Relaxed point defects in MgSnN2 (Pna21)

Each is one defect in a periodic cell, named by the atoms that it adds and removes. Nearby atoms may have rearranged, and its site needn't be the most stable one. Unless it was free, the lattice is the bulk crystal's, which may come from another functional.

N in place of one Sn atom (Mg16N33Sn15, charge -3), loosely relaxed in r2SCAN+rVV10:
64
Lattice="-5.9008 -6.8625 5.4636 5.9008 -6.8625 5.4636 -5.9008 6.8625 5.4636" pbc="T T T"
Mg -0.493 -0.87 2.72
N -3.273 -2.667 4.666
N 2.536 -6.013 4.787
N -0.406 -4.315 4.793
N -0.502 -0.883 4.795
N -3.438 0.798 4.824
Mg -5.371 -5.98 5.377
Mg 0.53 -6.026 5.438
Mg -2.446 -4.295 5.405
Sn 0.467 -2.567 5.447
Sn -2.531 -0.994 5.408
Mg -5.432 0.79 5.435
Sn -5.395 4.299 5.448
Mg 3.364 -4.242 5.477
Mg -2.488 2.526 5.489
N -5.746 -2.506 5.74
N -2.543 -7.726 7.508
N 3.438 -7.705 7.533
N -5.428 -5.99 7.457
N 0.529 -6.015 7.5
N -2.43 -4.345 7.518
N 3.418 -4.343 7.545
N 0.462 -2.634 7.532
N -2.471 -0.874 7.515
N -5.39 0.841 7.543
N -2.454 2.55 7.542
N -5.438 4.256 7.526
Mg 2.409 -9.485 8.135
Mg -0.478 -7.802 8.099
Mg -0.485 -0.873 8.146
Mg -3.432 -9.47 8.175
Sn -3.468 -6.011 8.174
Sn 2.449 -6.045 8.226
Sn -0.482 -4.358 8.191
Mg -3.403 -2.608 8.202
Mg -6.374 -0.89 8.204
Sn -3.411 0.844 8.158
Sn -6.396 2.539 8.188
Sn -6.432 -4.345 8.27
N -5.395 -2.636 8.379
N -0.635 -7.519 10.083
N -3.507 -5.988 10.237
N -9.32 0.829 10.226
N -3.467 -9.407 10.269
N -6.475 -4.415 10.335
N -0.428 -4.269 10.261
N -9.341 -2.576 10.252
N -3.301 -2.574 10.324
N -6.428 -0.797 10.323
N -0.458 -0.843 10.256
Sn -5.397 -2.624 10.647
Sn -2.441 -7.681 10.864
Mg -5.459 -6.047 10.92
Mg -2.433 -4.323 10.894
Sn -8.359 -0.865 10.915
Sn -2.421 -0.861 10.935
N -0.512 -10.298 11.111
N -5.447 -2.658 12.805
N -5.365 -6.089 12.938
N -2.457 -7.751 12.966
N -2.425 -4.374 12.958
Mg -3.435 -9.458 13.624
Sn -3.443 -6.049 13.608
Sn -6.32 -4.33 13.751

N in place of one Sn atom (Mg16N33Sn15, charge +2, atomic moments summing to 0.6 μB), loosely relaxed in r2SCAN+rVV10:
64
Lattice="-5.9008 -6.8625 5.4636 5.9008 -6.8625 5.4636 -5.9008 6.8625 5.4636" pbc="T T T"
N 0.464 -2.595 2.085
Mg -0.48 -0.867 2.737
N -3.164 -2.599 4.746
N -3.401 -6.044 4.831
N 2.506 -6.021 4.818
N -0.453 -4.304 4.819
N -0.448 -0.828 4.845
N -3.41 0.833 4.816
Mg -2.437 2.575 5.447
Mg -5.355 -5.994 5.482
Mg 0.491 -6.045 5.465
Mg -2.43 -4.352 5.496
Mg 3.314 -4.275 5.5
Sn 0.448 -2.581 5.481
Sn -2.416 -0.837 5.477
Mg -5.356 0.805 5.498
Sn -5.402 4.282 5.478
N -5.797 -2.581 6.953
N 3.44 -7.706 7.524
N -5.377 -6.006 7.538
N -2.474 -0.819 7.545
N -2.441 -7.729 7.566
N 0.464 -6.061 7.608
N -2.449 -4.336 7.568
N 3.398 -4.321 7.553
N 0.448 -2.597 7.558
N -5.384 0.869 7.551
N -2.413 2.58 7.584
Sn -6.439 -4.359 8.105
Mg -3.304 -2.576 8.128
Mg -6.429 -0.812 8.108
Mg -3.46 -9.439 8.181
Mg 2.497 -9.441 8.158
Mg -0.467 -7.813 8.227
Sn -3.422 -6.035 8.205
Sn 2.441 -6.044 8.206
Sn -0.482 -4.316 8.218
Mg -0.475 -0.829 8.203
Sn -3.43 0.876 8.211
Sn -6.39 2.566 8.205
N -6.33 -4.247 10.172
N -3.434 -2.56 10.201
N -6.386 -0.895 10.201
N -3.495 -9.446 10.272
N -3.365 -6.051 10.284
N -0.438 -4.323 10.29
N -9.341 -2.575 10.309
N -0.471 -0.847 10.291
N -0.468 -8.285 10.45
N -0.407 -10.703 10.491
Mg -5.391 -5.966 10.947
Mg -2.433 -4.293 10.903
Sn -5.378 -2.561 10.884
Sn -8.331 -0.89 10.937
Sn -2.434 -0.869 10.918
Sn -2.554 -7.79 10.987
N -0.222 -9.489 11.101
N -2.531 -7.709 13.03
N -2.434 -4.312 12.988
N -5.373 -2.565 12.953
N -5.426 -5.892 13.117
Mg -3.469 -9.453 13.694
Sn -3.435 -5.966 13.693
Sn -6.378 -4.155 13.709

N in place of one Sn atom (Mg16N33Sn15, charge -2, atomic moments summing to 0.7 μB), loosely relaxed in r2SCAN+rVV10:
64
Lattice="-5.9008 -6.8625 5.4636 5.9008 -6.8625 5.4636 -5.9008 6.8625 5.4636" pbc="T T T"
N 0.458 -2.578 2.092
Mg -0.497 -0.856 2.775
N -3.348 -2.664 4.725
N -3.43 -6.02 4.813
N 2.527 -6.013 4.808
N -0.431 -4.281 4.826
N -3.429 0.826 4.828
N -0.525 -0.872 4.853
Sn -2.561 -0.976 5.429
Mg -5.353 -6.062 5.504
Mg 0.515 -5.99 5.461
Mg -2.465 -4.284 5.462
Mg 3.351 -4.259 5.486
Sn 0.474 -2.55 5.482
Mg -5.431 0.804 5.456
Mg -2.522 2.559 5.464
Sn -5.398 4.307 5.477
N -2.518 -7.711 7.536
N 0.539 -5.971 7.523
N 3.461 -4.308 7.543
N -2.473 -0.843 7.529
N 3.441 -7.685 7.561
N -5.409 -5.994 7.559
N -2.424 -4.337 7.564
N 0.464 -2.598 7.565
N -5.395 0.889 7.559
N -2.501 2.577 7.567
Mg -3.457 -9.419 8.215
Mg 2.422 -9.439 8.173
Mg -0.469 -7.731 8.176
Sn -3.442 -6.006 8.243
Sn 2.464 -6.007 8.229
Sn -0.476 -4.323 8.23
Mg -3.402 -2.594 8.184
Mg -6.397 -0.854 8.159
Mg -0.5 -0.855 8.185
Sn -3.44 0.837 8.192
Sn -6.402 2.576 8.221
Sn -6.4 -4.313 8.278
N -5.401 -2.589 8.31
N -0.369 -11.117 10.186
N -0.595 -7.532 10.154
N -3.46 -9.407 10.3
N -3.501 -5.998 10.303
N -0.433 -4.255 10.298
N -9.345 -2.551 10.275
N -3.304 -2.555 10.314
N -0.464 -0.84 10.283
N -6.433 -0.748 10.293
N -6.45 -4.345 10.404
Sn -5.38 -2.533 10.583
N 0.156 -10.184 10.77
Sn -2.4 -7.695 10.904
Mg -5.449 -6.043 10.94
Mg -2.44 -4.31 10.922
Sn -8.348 -0.85 10.94
Sn -2.418 -0.855 10.962
N -5.402 -2.527 12.785
N -2.501 -7.706 13.003
N -5.405 -5.998 13.042
N -2.441 -4.326 12.996
Sn -6.373 -4.206 13.341
Mg -3.432 -9.432 13.643
Sn -3.436 -6.001 13.667

Mg in place of one N atom (Mg17N31Sn16, charge +1), loosely relaxed in r2SCAN+rVV10:
64
Lattice="-5.9008 -6.8625 5.4636 5.9008 -6.8625 5.4636 -5.9008 6.8625 5.4636" pbc="T T T"
N 0.39 -2.519 2.146
Mg -0.261 -0.439 2.53
Mg -1.483 -2.379 3.573
N -0.474 -4.102 4.689
N -3.316 -2.465 4.726
N -0.505 -0.872 4.703
N -3.368 -5.956 4.786
N -3.384 0.927 4.797
N 2.507 -5.966 4.854
Mg -5.342 -5.887 5.303
Sn -5.323 -2.527 5.447
Mg -5.357 0.879 5.375
Mg -2.446 2.66 5.417
Mg 0.49 -5.917 5.454
Mg -2.43 -4.271 5.509
Mg 3.477 -4.211 5.462
Sn 0.62 -2.499 5.518
Sn -5.377 4.36 5.505
Sn -2.439 -0.706 5.551
N -2.376 -7.715 7.53
N 0.539 -5.95 7.547
N 3.326 -4.167 7.528
N -5.394 -2.652 7.518
N -5.287 0.753 7.467
N -2.485 2.575 7.53
N 3.508 -7.719 7.616
N -2.394 -4.295 7.568
N 0.471 -2.51 7.568
N -2.418 -0.834 7.598
Mg 2.231 -9.385 7.991
Sn -3.485 -6.028 8.118
Sn -6.449 -4.421 8.082
Mg -6.366 -0.908 8.138
Sn -6.238 2.409 8.055
Mg -3.419 -9.379 8.171
Mg -0.455 -7.668 8.167
Sn 2.509 -5.928 8.182
Sn -0.453 -4.254 8.222
Mg -3.407 -2.598 8.206
Mg -0.437 -0.792 8.242
Sn -3.376 0.866 8.25
N -0.426 -11.054 10.218
N -6.373 -4.231 10.205
N -6.371 -0.771 10.21
N -3.38 -9.354 10.251
N -0.418 -7.708 10.255
N -3.358 -5.969 10.255
N -0.424 -4.21 10.316
N -9.342 -2.471 10.3
N -3.428 -2.502 10.31
N -0.457 -0.765 10.389
Sn -5.442 -2.519 10.811
Sn -2.385 -7.654 10.896
Mg -5.367 -5.943 10.874
Mg -2.433 -4.232 10.899
Sn -8.306 -0.798 10.941
Sn -2.441 -0.82 10.974
N -5.542 -2.549 12.889
N -2.444 -7.613 12.98
N -5.373 -5.938 12.992
N -2.361 -4.156 13.068
Sn -3.395 -5.914 13.634
Sn -6.422 -4.245 13.602
Mg -3.438 -9.324 13.674

Mg in place of one N atom (Mg17N31Sn16, charge +5), loosely relaxed in r2SCAN+rVV10:
64
Lattice="-5.9008 -6.8625 5.4636 5.9008 -6.8625 5.4636 -5.9008 6.8625 5.4636" pbc="T T T"
N 0.419 -2.59 2.114
Mg -0.358 -0.693 2.068
Mg -1.492 -2.356 3.597
N -0.485 -4.098 4.705
N -3.326 -2.45 4.732
N -0.502 -0.853 4.686
N -3.351 -5.951 4.771
N 2.493 -5.973 4.839
N -3.392 0.918 4.812
Mg 0.482 -5.904 5.44
Mg 3.485 -4.251 5.418
Sn -5.324 -2.497 5.379
Mg -5.374 0.873 5.385
Mg -2.446 -4.261 5.471
Sn 0.598 -2.49 5.49
Mg -2.475 2.629 5.47
Sn -5.334 4.265 5.483
Sn -2.429 -0.706 5.573
N -2.567 -7.652 7.507
N 0.531 -5.95 7.531
N 3.455 -4.324 7.506
N -2.382 -4.229 7.543
N -5.344 -2.579 7.479
N -5.281 0.774 7.462
N -2.497 2.596 7.541
N 3.471 -7.749 7.589
N 0.506 -2.52 7.555
N -2.398 -0.816 7.62
Mg 2.212 -9.414 8.018
Mg -0.494 -7.659 8.148
Sn -6.242 2.403 8.092
Mg -3.463 -9.408 8.214
Sn 2.476 -6.028 8.226
Sn -0.39 -4.236 8.206
Mg -3.381 -2.538 8.215
Mg -6.341 -0.82 8.164
Sn -3.381 0.879 8.241
Sn -3.132 -5.916 8.335
Sn -6.527 -3.999 8.262
Mg -0.438 -0.832 8.254
N -0.435 -11.03 10.229
N -0.458 -7.688 10.223
N -6.387 -0.789 10.238
N -3.383 -9.379 10.288
N -3.386 -5.974 10.339
N -6.345 -4.242 10.258
N -0.451 -4.234 10.274
N -9.31 -2.51 10.259
N -3.436 -2.528 10.298
Mg 0.557 -12.759 10.364
N -0.427 -0.769 10.621
Sn -2.378 -7.722 10.949
Mg -5.41 -6.004 10.943
Sn -5.409 -2.478 10.873
Sn -8.343 -0.801 10.875
Sn -2.498 -0.826 10.943
Mg -2.416 -4.193 10.965
N -5.577 -2.523 12.913
N -2.424 -7.647 13.006
N -5.375 -5.945 13.105
N -2.358 -4.152 13.077
Mg -3.427 -9.358 13.644
Sn -3.352 -5.91 13.611
Sn -6.454 -4.224 13.608

Mg in place of one N atom (Mg17N31Sn16, charge +2, atomic moments summing to 0.7 μB), loosely relaxed in r2SCAN+rVV10:
64
Lattice="-5.9008 -6.8625 5.4636 5.9008 -6.8625 5.4636 -5.9008 6.8625 5.4636" pbc="T T T"
N 0.399 -2.523 2.135
Mg -0.271 -0.505 2.524
Mg -1.511 -2.41 3.59
N -0.484 -4.105 4.687
N -3.327 -2.462 4.72
N -0.507 -0.878 4.7
N -3.369 -5.953 4.784
N -3.385 0.925 4.796
N 2.508 -5.966 4.852
Mg -5.356 -5.906 5.158
Mg 0.488 -5.918 5.446
Sn -5.327 -2.518 5.434
Mg -5.359 0.876 5.378
Mg -2.445 2.653 5.419
Mg -2.443 -4.272 5.511
Mg 3.487 -4.22 5.458
Sn 0.612 -2.509 5.509
Sn -2.442 -0.707 5.55
Sn -5.37 4.346 5.494
N -2.455 -7.668 7.533
N 0.541 -5.945 7.541
N 3.42 -4.221 7.535
N -5.374 -2.627 7.509
N -5.282 0.757 7.47
N -2.489 2.584 7.528
N 3.517 -7.718 7.612
N -2.399 -4.273 7.573
N 0.499 -2.532 7.563
N -2.409 -0.825 7.593
Mg 2.215 -9.371 7.979
Sn -6.374 -4.37 8.117
Mg -6.364 -0.895 8.145
Sn -6.232 2.415 8.053
Mg -3.43 -9.381 8.181
Mg -0.492 -7.649 8.159
Sn -3.475 -5.966 8.177
Sn 2.506 -5.947 8.189
Sn -0.448 -4.255 8.226
Mg -3.396 -2.568 8.212
Mg -0.43 -0.816 8.23
Sn -3.37 0.871 8.249
N -0.43 -11.046 10.219
N -0.43 -7.703 10.244
N -6.357 -4.242 10.219
N -6.384 -0.774 10.222
N -3.38 -9.362 10.265
N -3.374 -5.968 10.285
N -0.431 -4.218 10.314
N -9.334 -2.48 10.289
N -3.433 -2.502 10.317
N -0.46 -0.787 10.378
Sn -5.442 -2.511 10.817
Sn -2.385 -7.663 10.903
Mg -5.378 -5.96 10.907
Mg -2.433 -4.223 10.915
Sn -8.324 -0.796 10.93
Sn -2.441 -0.82 10.967
N -5.569 -2.528 12.889
N -2.44 -7.617 12.981
N -5.372 -5.934 13.033
N -2.36 -4.147 13.074
Sn -3.379 -5.91 13.63
Sn -6.432 -4.233 13.603
Mg -3.404 -9.353 13.663

Mg in place of one N atom (Mg17N31Sn16, charge +4, atomic moments summing to 0.6 μB), relaxed in r2SCAN+rVV10:
64
Lattice="-5.9008 -6.8625 5.4636 5.9008 -6.8625 5.4636 -5.9008 6.8625 5.4636" pbc="T T T"
N 0.406 -2.575 2.117
Mg -0.315 -0.622 2.112
Mg -1.476 -2.336 3.581
N -0.485 -4.097 4.701
N -3.325 -2.446 4.725
N -0.498 -0.859 4.712
N 2.501 -5.966 4.846
N -3.35 -5.946 4.772
N -3.39 0.916 4.814
Mg 0.484 -5.906 5.441
Mg 3.497 -4.242 5.443
Sn -5.324 -2.494 5.396
Mg -5.369 0.871 5.39
Mg -2.455 2.635 5.442
Mg -2.443 -4.253 5.478
Sn 0.6 -2.497 5.51
Sn -5.343 4.276 5.48
Sn -2.426 -0.709 5.575
N -2.576 -7.631 7.522
N 0.541 -5.949 7.532
N 3.513 -4.327 7.532
N -5.347 -2.584 7.487
N -5.286 0.765 7.476
N -2.497 2.6 7.531
N 3.49 -7.741 7.593
N -2.4 -4.239 7.552
N 0.516 -2.546 7.576
N -2.392 -0.809 7.622
Mg 2.21 -9.398 8.012
Mg -0.522 -7.636 8.15
Sn -6.251 2.403 8.085
Mg -3.465 -9.4 8.212
Sn 2.491 -6.009 8.221
Sn -0.429 -4.261 8.218
Sn -6.375 -4.187 8.208
Mg -3.381 -2.532 8.211
Mg -6.36 -0.856 8.162
Sn -3.377 0.885 8.246
Sn -3.344 -5.898 8.271
Mg -0.424 -0.838 8.259
N -0.432 -11.024 10.225
N -0.452 -7.688 10.226
N -6.396 -0.782 10.241
N -3.383 -9.381 10.293
N -3.4 -5.97 10.319
N -6.336 -4.248 10.255
N -0.452 -4.238 10.29
N -9.315 -2.503 10.265
N -3.441 -2.518 10.302
Mg 0.558 -12.752 10.407
N -0.432 -0.774 10.575
Sn -2.387 -7.695 10.919
Mg -5.405 -5.998 10.948
Mg -2.43 -4.208 10.941
Sn -5.426 -2.486 10.855
Sn -8.348 -0.797 10.896
Sn -2.486 -0.825 10.947
N -5.585 -2.512 12.907
N -2.435 -7.638 12.984
N -5.379 -5.942 13.109
N -2.366 -4.154 13.067
Mg -3.381 -9.386 13.643
Sn -3.358 -5.914 13.615
Sn -6.452 -4.219 13.607

Sn in place of one N atom (Mg16N31Sn17, charge +1), loosely relaxed in r2SCAN+rVV10:
64
Lattice="-5.9008 -6.8625 5.4636 5.9008 -6.8625 5.4636 -5.9008 6.8625 5.4636" pbc="T T T"
N 0.467 -2.59 2.097
Mg -0.83 -1.324 2.982
N -0.448 -4.257 4.802
N -3.436 -2.572 4.835
N -3.408 0.869 4.808
N 2.495 -6.01 4.859
N -0.502 -0.864 4.925
Mg 0.497 -5.989 5.491
Mg -2.434 -4.28 5.481
Mg 3.457 -4.28 5.511
Sn -5.39 -2.616 5.519
Sn 0.562 -2.598 5.478
Sn -2.522 -0.839 5.496
Mg -5.391 0.841 5.462
Mg -2.533 2.618 5.505
Sn -5.424 4.322 5.472
Sn -5.562 -6.16 7.033
N 3.332 -7.728 7.545
N 0.516 -2.582 7.517
N -2.566 -0.835 7.538
N -5.376 0.857 7.548
N 0.477 -9.43 7.574
N -2.346 -7.705 7.597
N 0.522 -5.977 7.569
N -2.344 -4.249 7.581
N 3.335 -4.182 7.607
N -5.439 -2.57 7.591
N -2.509 2.577 7.58
Mg -0.587 -0.962 7.977
Mg 2.398 -9.469 8.214
Mg -3.427 -9.378 8.188
Mg -0.405 -7.699 8.237
Sn 2.47 -5.955 8.201
Sn -0.409 -4.264 8.235
Mg -3.443 -2.592 8.221
Mg -6.366 -0.834 8.211
Sn -6.346 2.522 8.2
Sn -3.249 -5.962 8.31
Sn -3.447 0.868 8.255
Sn -6.542 -4.14 8.391
N -0.619 -1.052 10.029
N -9.284 0.871 10.198
N -0.448 -11.186 10.281
N -3.404 -9.42 10.263
N -0.442 -7.772 10.316
N -0.419 -4.286 10.308
N -3.472 -2.561 10.302
N -9.36 -2.488 10.342
N -6.398 -0.825 10.29
N -3.36 -6.015 10.398
N -6.419 -4.207 10.458
Sn -2.396 -7.756 10.944
Mg -2.413 -4.238 10.917
Sn -2.456 -0.875 10.921
Mg -5.399 -5.975 10.982
Sn -5.405 -2.495 10.972
Sn -8.344 -0.803 10.987
N -2.435 -7.699 13.011
N -2.394 -4.224 12.998
N -5.4 -5.986 13.178
Sn -3.315 -5.956 13.564
Sn -6.46 -4.204 13.613
Mg -3.473 -9.342 13.715
Mg -5.435 -6.175 15.348

Sn in place of one N atom (Mg16N31Sn17, charge +3), loosely relaxed in r2SCAN+rVV10:
64
Lattice="-5.9008 -6.8625 5.4636 5.9008 -6.8625 5.4636 -5.9008 6.8625 5.4636" pbc="T T T"
N 0.395 -2.456 2.127
Sn -0.178 -0.232 2.572
Mg -1.495 -2.407 3.599
N -0.479 -4.092 4.677
N -3.314 -2.47 4.721
N -0.498 -0.849 4.7
N -3.356 -5.965 4.791
N -3.388 0.937 4.773
N 2.499 -5.976 4.854
Mg -5.354 -5.934 5.075
Mg 0.481 -5.924 5.441
Mg 3.472 -4.221 5.434
Sn -5.323 -2.548 5.432
Mg -5.362 0.881 5.372
Mg -2.441 -4.282 5.514
Sn 0.642 -2.529 5.502
Sn -2.483 -0.699 5.543
Mg -2.472 2.656 5.451
Sn -5.377 4.36 5.472
N -2.341 -7.736 7.515
N 0.52 -5.95 7.533
N 3.293 -4.165 7.502
N -5.391 -2.684 7.513
N 0.449 -2.522 7.54
N -5.281 0.772 7.461
N -2.495 2.572 7.541
N 3.527 -7.714 7.605
N -2.42 -4.321 7.575
N -2.439 -0.846 7.578
Mg 2.236 -9.413 7.99
Mg -6.352 -0.893 8.137
Sn -6.234 2.42 8.05
Mg -3.401 -9.377 8.165
Mg -0.435 -7.68 8.177
Sn -3.347 -6.083 8.205
Sn 2.47 -5.927 8.17
Sn -6.567 -4.265 8.181
Sn -0.462 -4.258 8.22
Mg -3.412 -2.615 8.215
Mg -0.463 -0.813 8.204
Sn -3.376 0.863 8.253
N -0.436 -11.065 10.226
N -3.371 -9.351 10.238
N -6.364 -0.781 10.2
N -0.409 -7.718 10.267
N -3.347 -5.982 10.307
N -6.377 -4.229 10.257
N -0.426 -4.213 10.309
N -9.339 -2.477 10.295
N -3.433 -2.519 10.314
N -0.484 -0.798 10.343
Sn -5.433 -2.501 10.836
Sn -2.364 -7.681 10.929
Mg -2.422 -4.228 10.915
Sn -8.295 -0.808 10.924
Sn -2.453 -0.833 10.941
Mg -5.345 -5.921 10.953
N -5.532 -2.551 12.9
N -2.435 -7.631 12.999
N -5.365 -5.939 13.059
N -2.348 -4.152 13.072
Sn -3.363 -5.917 13.637
Sn -6.435 -4.233 13.604
Mg -3.468 -9.314 13.676

Sn in place of one N atom (Mg16N31Sn17, charge +5), loosely relaxed in r2SCAN+rVV10:
64
Lattice="-5.9008 -6.8625 5.4636 5.9008 -6.8625 5.4636 -5.9008 6.8625 5.4636" pbc="T T T"
N 0.432 -2.487 2.099
Sn -0.228 -0.472 2.529
Mg -1.573 -2.501 3.673
N -0.497 -4.107 4.682
N -3.351 -2.463 4.721
N -0.521 -0.899 4.687
N -3.382 -5.965 4.794
N 2.496 -5.974 4.848
N -3.391 0.931 4.781
Mg -5.372 -5.939 5.06
Mg 0.479 -5.927 5.432
Mg 3.491 -4.24 5.417
Sn -5.344 -2.517 5.389
Mg -5.371 0.877 5.371
Sn -5.357 4.329 5.43
Mg -2.476 -4.293 5.514
Sn 0.631 -2.551 5.5
Mg -2.464 2.639 5.457
Sn -2.495 -0.708 5.555
N -2.498 -7.663 7.505
N 0.524 -5.945 7.527
N 3.451 -4.267 7.501
N -5.341 -2.598 7.482
N 0.498 -2.536 7.543
N -5.269 0.789 7.455
N -2.479 2.584 7.537
N 3.558 -7.7 7.597
N -2.411 -4.248 7.569
N -2.407 -0.822 7.585
Mg 2.213 -9.39 7.965
Mg -6.347 -0.84 8.149
Sn -6.239 2.415 8.053
Mg -3.396 -9.401 8.184
Mg -0.495 -7.659 8.155
Sn 2.466 -5.95 8.195
Sn -0.429 -4.242 8.226
Sn -6.475 -4.103 8.218
Mg -3.387 -2.544 8.231
Mg -0.431 -0.818 8.205
Sn -3.364 0.878 8.247
Sn -3.221 -5.96 8.294
N -0.43 -11.062 10.235
N -0.452 -7.696 10.237
N -6.351 -4.255 10.241
N -6.385 -0.79 10.22
N -3.374 -9.367 10.259
N -3.397 -5.978 10.318
N -0.448 -4.226 10.305
N -9.316 -2.505 10.267
N -3.444 -2.519 10.336
N -0.472 -0.819 10.35
Sn -2.383 -7.697 10.945
Sn -5.435 -2.493 10.859
Sn -8.33 -0.807 10.884
Sn -2.45 -0.825 10.909
Mg -5.388 -5.967 10.954
Mg -2.431 -4.21 10.952
N -5.577 -2.528 12.908
N -2.431 -7.622 13.003
N -5.363 -5.936 13.047
N -2.354 -4.136 13.091
Mg -3.415 -9.352 13.648
Sn -3.374 -5.907 13.64
Sn -6.428 -4.242 13.615

Sn in place of one N atom (Mg16N31Sn17, charge -1), loosely relaxed in r2SCAN+rVV10:
64
Lattice="-5.9008 -6.8625 5.4636 5.9008 -6.8625 5.4636 -5.9008 6.8625 5.4636" pbc="T T T"
N 0.443 -2.675 2.131
Mg -0.726 -1.215 2.97
N -0.465 -4.289 4.838
N -3.408 0.843 4.813
N 2.491 -6.016 4.862
N -3.46 -2.604 4.853
N -0.54 -0.922 4.993
Mg 0.501 -5.999 5.51
Mg -2.468 -4.321 5.508
Mg 3.457 -4.277 5.492
Sn -5.424 -2.651 5.516
Sn 0.535 -2.618 5.501
Sn -2.537 -0.878 5.511
Mg -5.391 0.845 5.475
Mg -2.538 2.614 5.464
Sn -5.429 4.355 5.52
Sn -5.514 -6.207 7.142
N 0.507 -9.413 7.525
N 0.526 -2.573 7.545
N -2.551 2.57 7.522
N 3.309 -7.773 7.56
N -2.319 -7.721 7.589
N 0.544 -5.972 7.585
N -2.317 -4.26 7.608
N 3.342 -4.189 7.607
N -5.448 -2.492 7.588
N -2.557 -0.836 7.558
N -5.391 0.845 7.558
Mg -0.56 -0.922 8.009
Mg 2.409 -9.491 8.226
Mg -3.456 -9.382 8.177
Mg -0.384 -7.704 8.23
Sn 2.506 -5.979 8.201
Mg -3.446 -2.599 8.204
Mg -6.389 -0.816 8.215
Sn -3.457 0.868 8.25
Sn -6.386 2.496 8.23
Sn -3.245 -5.983 8.343
Sn -0.39 -4.259 8.257
Sn -6.493 -4.136 8.335
N -0.552 -11.058 10.105
N -0.592 -1.006 10.053
N -9.22 0.863 10.101
N -3.438 -9.427 10.258
N -0.433 -7.759 10.309
N -0.4 -4.267 10.325
N -3.445 -2.555 10.279
N -6.396 -0.819 10.289
N -3.327 -6.018 10.446
N -6.419 -4.187 10.435
N -9.368 -2.483 10.351
Sn -2.388 -7.782 10.935
Mg -5.417 -5.997 10.9
Mg -2.398 -4.235 10.918
Sn -5.384 -2.488 10.937
Sn -2.433 -0.87 10.944
Sn -8.352 -0.785 10.976
N -2.444 -7.731 12.993
N -2.412 -4.243 12.985
N -5.423 -5.967 13.15
Sn -3.354 -5.982 13.507
Sn -6.485 -4.174 13.52
Mg -3.467 -9.357 13.728
Mg -5.433 -6.024 15.512

Sn in place of one N atom (Mg16N31Sn17, charge +2, atomic moments summing to 0.7 μB), loosely relaxed in r2SCAN+rVV10:
64
Lattice="-5.9008 -6.8625 5.4636 5.9008 -6.8625 5.4636 -5.9008 6.8625 5.4636" pbc="T T T"
N 0.396 -2.569 2.133
Sn -0.178 -0.262 2.501
Mg -1.49 -2.421 3.563
N -0.483 -4.105 4.681
N -3.316 -2.475 4.719
N -0.496 -0.86 4.683
N -3.374 -5.962 4.793
N -3.383 0.932 4.779
N 2.501 -5.972 4.851
Mg -5.369 -5.958 5.142
Sn -5.327 -2.542 5.439
Mg -5.358 0.871 5.369
Mg -2.47 2.661 5.444
Mg 0.484 -5.92 5.452
Mg -2.439 -4.279 5.513
Mg 3.482 -4.221 5.457
Sn 0.639 -2.529 5.491
Sn -2.469 -0.709 5.529
Sn -5.385 4.349 5.488
N -2.381 -7.678 7.543
N 0.54 -5.939 7.539
N 3.356 -4.173 7.528
N -5.385 -2.624 7.512
N 0.493 -2.51 7.534
N -5.276 0.731 7.458
N -2.497 2.579 7.541
N 3.456 -7.744 7.596
N -2.367 -4.265 7.563
N -2.423 -0.834 7.568
Mg 2.211 -9.419 8.005
Sn -6.243 2.369 8.054
Mg -3.409 -9.365 8.168
Mg -0.455 -7.656 8.174
Sn -3.408 -5.976 8.187
Sn 2.496 -5.925 8.172
Sn -6.463 -4.294 8.179
Sn -0.433 -4.24 8.219
Mg -3.405 -2.593 8.206
Mg -6.362 -0.897 8.151
Mg -0.451 -0.819 8.188
Sn -3.374 0.864 8.247
N -0.428 -11.077 10.236
N -3.365 -9.357 10.244
N -6.38 -0.771 10.22
N -0.414 -7.719 10.256
N -3.348 -5.971 10.308
N -6.386 -4.213 10.275
N -0.422 -4.224 10.308
N -9.345 -2.468 10.304
N -3.446 -2.523 10.307
N -0.501 -0.827 10.305
Sn -5.443 -2.496 10.849
Sn -2.37 -7.667 10.914
Mg -5.351 -5.916 10.929
Mg -2.422 -4.227 10.916
Sn -2.463 -0.84 10.941
Sn -8.313 -0.795 10.954
N -5.559 -2.543 12.915
N -2.434 -7.622 12.993
N -5.376 -5.937 13.04
N -2.362 -4.164 13.079
Sn -3.383 -5.924 13.639
Sn -6.44 -4.239 13.613
Mg -3.432 -9.323 13.677
